Relaxed structures from a DFT study of gaseous Rh(PH3); name: (phosphine)rhodium

They can include metastable forms and fragments. An ion may have rearranged or come apart. Learned potentials proposed many of the starting structures.

The neutral form of Rh(PH3) (3 H, 1 P and 1 Rh atoms, doublet), relaxed in ωB97X-D3(BJ):
5
pbc="F F F"
Rh -0.569 -1.911 0.812
P -0.001 -0.007 0.003
H 1.351 0.403 -0.021
H -0.506 1.194 0.549
H -0.274 0.321 -1.344

The cation of Rh(PH3) (3 H, 1 P and 1 Rh atoms, charge +1, triplet), relaxed in ωB97X-D3(BJ):
5
pbc="F F F"
Rh -0.579 -1.964 0.829
P 0.024 0.078 -0.034
H 1.39 0.39 0.007
H -0.55 1.2 0.581
H -0.285 0.296 -1.384

The anion of Rh(PH3) (3 H, 1 P and 1 Rh atoms, charge -1, triplet), relaxed in ωB97X-D3(BJ):
5
pbc="F F F"
Rh -0.58 -1.939 0.81
P -0.012 -0.04 0.018
H 1.339 0.423 -0.029
H -0.487 1.205 0.534
H -0.26 0.351 -1.333
